Relaxed structures from a DFT study of the reaction H* + Cl* → HCl(g) (recombinative desorption) at the two atoms of one dimer (Si-H and Ge-Cl) on otherwise clean Si(001)-2×1

They can include metastable forms and reference structures, such as a clean host or a free molecule. Learned potentials proposed many of the starting structures, and made any amorphous part.

A slab (ClGeH33Si111), relaxed in r2SCAN+rVV10 with the first 64 atoms held:
146
Lattice="15.3748 0 0 0 15.3748 0 0 0 22.5" pbc="T T F"
H 1.922 0.789 6
H 5.766 0.789 6
H 9.609 0.789 6
H 13.453 0.789 6
H 1.922 3.055 6
H 5.766 3.055 6
H 9.609 3.055 6
H 13.453 3.055 6
H 1.922 4.633 6
H 5.766 4.633 6
H 9.609 4.633 6
H 13.453 4.633 6
H 1.922 6.899 6
H 5.766 6.899 6
H 9.609 6.899 6
H 13.453 6.899 6
H 1.922 8.476 6
H 5.766 8.476 6
H 9.609 8.476 6
H 13.453 8.476 6
H 1.922 10.742 6
H 5.766 10.742 6
H 9.609 10.742 6
H 13.453 10.742 6
H 1.922 12.32 6
H 5.766 12.32 6
H 9.609 12.32 6
H 13.453 12.32 6
H 1.922 14.586 6
H 5.766 14.586 6
H 9.609 14.586 6
H 13.453 14.586 6
Si 1.922 1.922 6.968
Si 5.766 1.922 6.968
Si 9.609 1.922 6.968
Si 13.453 1.922 6.968
Si 1.922 5.766 6.968
Si 5.766 5.766 6.968
Si 9.609 5.766 6.968
Si 13.453 5.766 6.968
Si 1.922 9.609 6.968
Si 5.766 9.609 6.968
Si 9.609 9.609 6.968
Si 13.453 9.609 6.968
Si 1.922 13.453 6.968
Si 5.766 13.453 6.968
Si 9.609 13.453 6.968
Si 13.453 13.453 6.968
Si 0 1.922 8.327
Si 3.844 1.922 8.327
Si 7.687 1.922 8.327
Si 11.531 1.922 8.327
Si 0 5.766 8.327
Si 3.844 5.766 8.327
Si 7.687 5.766 8.327
Si 11.531 5.766 8.327
Si 0 9.609 8.327
Si 3.844 9.609 8.327
Si 7.687 9.609 8.327
Si 11.531 9.609 8.327
Si 0 13.453 8.327
Si 3.844 13.453 8.327
Si 7.687 13.453 8.327
Si 11.531 13.453 8.327
Si 3.909 0 9.682
Si 7.675 0 9.687
Si 11.597 0 9.682
Si 15.359 0 9.688
Si 3.863 3.843 9.685
Si 7.629 3.844 9.687
Si 11.544 3.843 9.688
Si 15.316 3.841 9.678
Si 3.905 7.687 9.682
Si 7.659 7.687 9.678
Si 11.588 7.687 9.679
Si 15.359 7.687 9.685
Si 3.862 11.532 9.685
Si 7.629 11.531 9.687
Si 11.544 11.532 9.688
Si 15.316 11.534 9.677
Si 1.955 0 10.941
Si 9.646 0 10.944
Si 1.893 3.843 10.939
Si 1.952 7.688 10.942
Si 9.627 7.687 10.927
Si 1.892 11.531 10.939
Si 9.582 3.847 10.959
Si 9.581 11.527 10.959
Si 5.795 0 11.142
Si 13.481 0 11.146
Si 5.738 3.844 11.142
Si 13.431 3.833 11.131
Si 5.787 7.688 11.143
Si 13.476 7.688 11.134
Si 5.739 11.531 11.142
Si 13.43 11.543 11.131
Si 1.922 1.922 12.268
Si 9.61 1.918 12.282
Si 1.92 5.764 12.267
Si 9.571 5.782 12.263
Si 1.919 9.611 12.268
Si 9.57 9.593 12.263
Si 1.921 13.452 12.267
Si 9.61 13.456 12.281
Si 13.476 5.756 12.527
Si 13.475 9.62 12.527
Si 5.763 1.92 12.55
Si 13.452 1.921 12.557
Si 5.767 5.762 12.551
Si 5.767 9.612 12.551
Si 5.763 13.454 12.551
Si 13.452 13.454 12.558
Si 11.433 5.76 13.736
Si 11.433 9.615 13.736
Si 3.736 1.816 13.805
Si 11.428 1.794 13.824
Si 0.108 2.03 13.806
Si 7.787 2.018 13.811
Si 0.11 5.653 13.807
Si 7.796 5.707 13.802
Si 3.737 5.873 13.798
Si 3.737 9.503 13.799
Si 0.109 9.721 13.808
Si 7.796 9.667 13.802
Si 0.108 13.345 13.805
Si 7.788 13.355 13.811
Si 3.736 13.56 13.804
Si 11.427 13.581 13.823
Si 0.992 0 14.538
Si 2.851 3.846 14.538
Si 10.488 3.792 14.539
Si 0.986 7.687 14.538
Si 2.851 11.53 14.537
Si 10.488 11.584 14.539
Si 8.68 0 14.555
Si 8.272 7.687 14.992
Ge 10.721 7.687 14.982
Si 8.278 3.858 15.236
Si 8.279 11.516 15.238
Si 3.215 0 15.263
Si 10.907 0 15.293
Si 0.627 3.841 15.271
Si 3.211 7.688 15.258
Si 0.627 11.534 15.271
H 7.818 7.687 16.411
Cl 11.607 7.688 16.981

A slab (ClGeH33Si111), relaxed in r2SCAN+rVV10 with the first 64 atoms held:
146
Lattice="15.3748 0 0 0 15.3748 0 0 0 22.5" pbc="T T F"
H 1.922 0.789 6
H 5.766 0.789 6
H 9.609 0.789 6
H 13.453 0.789 6
H 1.922 3.055 6
H 5.766 3.055 6
H 9.609 3.055 6
H 13.453 3.055 6
H 1.922 4.633 6
H 5.766 4.633 6
H 9.609 4.633 6
H 13.453 4.633 6
H 1.922 6.899 6
H 5.766 6.899 6
H 9.609 6.899 6
H 13.453 6.899 6
H 1.922 8.476 6
H 5.766 8.476 6
H 9.609 8.476 6
H 13.453 8.476 6
H 1.922 10.742 6
H 5.766 10.742 6
H 9.609 10.742 6
H 13.453 10.742 6
H 1.922 12.32 6
H 5.766 12.32 6
H 9.609 12.32 6
H 13.453 12.32 6
H 1.922 14.586 6
H 5.766 14.586 6
H 9.609 14.586 6
H 13.453 14.586 6
Si 1.922 1.922 6.968
Si 5.766 1.922 6.968
Si 9.609 1.922 6.968
Si 13.453 1.922 6.968
Si 1.922 5.766 6.968
Si 5.766 5.766 6.968
Si 9.609 5.766 6.968
Si 13.453 5.766 6.968
Si 1.922 9.609 6.968
Si 5.766 9.609 6.968
Si 9.609 9.609 6.968
Si 13.453 9.609 6.968
Si 1.922 13.453 6.968
Si 5.766 13.453 6.968
Si 9.609 13.453 6.968
Si 13.453 13.453 6.968
Si 0 1.922 8.327
Si 3.844 1.922 8.327
Si 7.687 1.922 8.327
Si 11.531 1.922 8.327
Si 0 5.766 8.327
Si 3.844 5.766 8.327
Si 7.687 5.766 8.327
Si 11.531 5.766 8.327
Si 0 9.609 8.327
Si 3.844 9.609 8.327
Si 7.687 9.609 8.327
Si 11.531 9.609 8.327
Si 0 13.453 8.327
Si 3.844 13.453 8.327
Si 7.687 13.453 8.327
Si 11.531 13.453 8.327
Si 3.861 0 9.687
Si 7.623 0 9.682
Si 11.545 0 9.687
Si 15.311 0 9.681
Si 3.904 3.841 9.678
Si 7.672 3.842 9.685
Si 11.587 3.845 9.689
Si 15.357 3.842 9.683
Si 3.86 7.687 9.685
Si 7.632 7.687 9.681
Si 11.559 7.687 9.68
Si 15.312 7.687 9.683
Si 3.904 11.533 9.678
Si 7.672 11.533 9.685
Si 11.587 11.53 9.689
Si 15.357 11.533 9.683
Si 1.89 0 10.94
Si 9.575 0 10.942
Si 1.952 3.844 10.938
Si 1.891 7.687 10.942
Si 9.592 7.687 10.932
Si 1.952 11.531 10.938
Si 9.631 3.849 10.957
Si 9.631 11.527 10.957
Si 5.739 0 11.145
Si 13.425 0 11.141
Si 5.79 3.834 11.132
Si 13.482 3.842 11.139
Si 5.743 7.687 11.136
Si 13.429 7.687 11.146
Si 5.79 11.54 11.132
Si 13.482 11.533 11.139
Si 1.923 1.923 12.265
Si 9.608 1.918 12.276
Si 1.922 5.764 12.268
Si 9.638 5.779 12.267
Si 1.923 9.611 12.267
Si 9.639 9.596 12.267
Si 1.923 13.452 12.266
Si 9.608 13.457 12.278
Si 13.456 1.92 12.55
Si 5.752 5.756 12.531
Si 13.457 5.758 12.549
Si 5.752 9.618 12.532
Si 13.458 9.617 12.55
Si 13.457 13.454 12.549
Si 5.768 1.921 12.556
Si 5.768 13.453 12.556
Si 0.11 1.814 13.802
Si 7.794 1.803 13.818
Si 3.737 2.03 13.803
Si 11.43 2.018 13.806
Si 3.736 5.654 13.802
Si 11.426 5.659 13.785
Si 7.787 5.8 13.762
Si 0.108 5.871 13.803
Si 0.109 9.501 13.803
Si 7.787 9.575 13.762
Si 3.736 9.723 13.802
Si 11.426 9.717 13.784
Si 3.737 13.346 13.804
Si 11.431 13.358 13.807
Si 0.11 13.558 13.802
Si 7.793 13.572 13.819
Si 2.849 0 14.535
Si 10.54 0 14.546
Si 0.994 3.843 14.538
Si 8.727 3.808 14.539
Si 2.856 7.688 14.53
Si 0.994 11.529 14.539
Si 8.726 11.566 14.539
Ge 10.877 7.688 14.945
Si 8.424 7.687 15.018
Si 10.937 3.845 15.244
Si 10.937 11.531 15.243
Si 0.628 -0.001 15.261
Si 8.315 0 15.285
Si 3.219 3.842 15.267
Si 0.636 7.686 15.259
Si 3.22 11.533 15.267
H 7.894 7.688 16.409
Cl 11.651 7.688 16.99

A slab (ClGeH33Si111), relaxed in r2SCAN+rVV10 with the first 64 atoms held:
146
Lattice="15.3748 0 0 0 15.3748 0 0 0 25" pbc="T T F"
H 1.922 0.789 6
H 5.766 0.789 6
H 9.609 0.789 6
H 13.453 0.789 6
H 1.922 3.055 6
H 5.766 3.055 6
H 9.609 3.055 6
H 13.453 3.055 6
H 1.922 4.633 6
H 5.766 4.633 6
H 9.609 4.633 6
H 13.453 4.633 6
H 1.922 6.899 6
H 5.766 6.899 6
H 9.609 6.899 6
H 13.453 6.899 6
H 1.922 8.476 6
H 5.766 8.476 6
H 9.609 8.476 6
H 13.453 8.476 6
H 1.922 10.742 6
H 5.766 10.742 6
H 9.609 10.742 6
H 13.453 10.742 6
H 1.922 12.32 6
H 5.766 12.32 6
H 9.609 12.32 6
H 13.453 12.32 6
H 1.922 14.586 6
H 5.766 14.586 6
H 9.609 14.586 6
H 13.453 14.586 6
Si 1.922 1.922 6.968
Si 5.766 1.922 6.968
Si 9.609 1.922 6.968
Si 13.453 1.922 6.968
Si 1.922 5.766 6.968
Si 5.766 5.766 6.968
Si 9.609 5.766 6.968
Si 13.453 5.766 6.968
Si 1.922 9.609 6.968
Si 5.766 9.609 6.968
Si 9.609 9.609 6.968
Si 13.453 9.609 6.968
Si 1.922 13.453 6.968
Si 5.766 13.453 6.968
Si 9.609 13.453 6.968
Si 13.453 13.453 6.968
Si 0 1.922 8.327
Si 3.844 1.922 8.327
Si 7.687 1.922 8.327
Si 11.531 1.922 8.327
Si 0 5.766 8.327
Si 3.844 5.766 8.327
Si 7.687 5.766 8.327
Si 11.531 5.766 8.327
Si 0 9.609 8.327
Si 3.844 9.609 8.327
Si 7.687 9.609 8.327
Si 11.531 9.609 8.327
Si 0 13.453 8.327
Si 3.844 13.453 8.327
Si 7.687 13.453 8.327
Si 11.531 13.453 8.327
Si 3.861 0 9.688
Si 7.621 0 9.682
Si 11.545 0 9.686
Si 15.311 0 9.681
Si 3.904 3.841 9.679
Si 7.671 3.842 9.686
Si 11.588 3.845 9.688
Si 15.359 3.842 9.682
Si 3.86 7.687 9.686
Si 7.63 7.687 9.681
Si 11.558 7.687 9.68
Si 15.312 7.687 9.683
Si 3.904 11.533 9.679
Si 7.671 11.533 9.686
Si 11.588 11.53 9.688
Si 15.359 11.532 9.682
Si 1.889 0 10.941
Si 9.573 0 10.941
Si 1.952 3.843 10.94
Si 1.891 7.687 10.943
Si 9.591 7.687 10.931
Si 1.952 11.532 10.94
Si 9.632 3.848 10.956
Si 9.631 11.527 10.956
Si 5.739 0 11.148
Si 13.425 0 11.139
Si 5.79 3.833 11.134
Si 13.483 3.843 11.137
Si 5.743 7.687 11.137
Si 13.43 7.687 11.145
Si 5.79 11.541 11.134
Si 13.483 11.532 11.138
Si 1.921 1.923 12.268
Si 9.61 1.918 12.276
Si 1.921 5.764 12.269
Si 9.639 5.779 12.266
Si 1.921 9.611 12.269
Si 9.639 9.596 12.266
Si 1.921 13.452 12.268
Si 9.61 13.456 12.277
Si 13.458 1.92 12.546
Si 5.752 5.756 12.533
Si 13.458 5.758 12.547
Si 5.752 9.619 12.533
Si 13.458 9.617 12.548
Si 13.458 13.454 12.546
Si 5.768 1.921 12.56
Si 5.768 13.453 12.559
Si 0.107 1.816 13.805
Si 7.797 1.803 13.82
Si 3.735 2.029 13.805
Si 11.433 2.018 13.803
Si 3.736 5.654 13.803
Si 11.427 5.66 13.783
Si 7.789 5.797 13.762
Si 0.106 5.87 13.805
Si 0.107 9.503 13.805
Si 7.788 9.577 13.761
Si 3.736 9.723 13.803
Si 11.426 9.715 13.783
Si 3.736 13.347 13.806
Si 11.433 13.357 13.804
Si 0.107 13.557 13.805
Si 7.796 13.571 13.82
Si 2.843 0.001 14.536
Si 10.548 0 14.547
Si 0.992 3.844 14.542
Si 8.737 3.807 14.537
Si 2.855 7.688 14.53
Si 0.993 11.529 14.542
Si 8.735 11.566 14.537
Ge 10.876 7.688 14.945
Si 8.423 7.687 15.015
Si 10.949 3.844 15.242
Si 10.947 11.531 15.242
Si 0.621 -0.001 15.263
Si 8.322 -0.001 15.283
Si 3.218 3.842 15.268
Si 0.635 7.687 15.259
Si 3.219 11.534 15.268
H 7.887 7.687 16.404
Cl 11.65 7.688 16.989
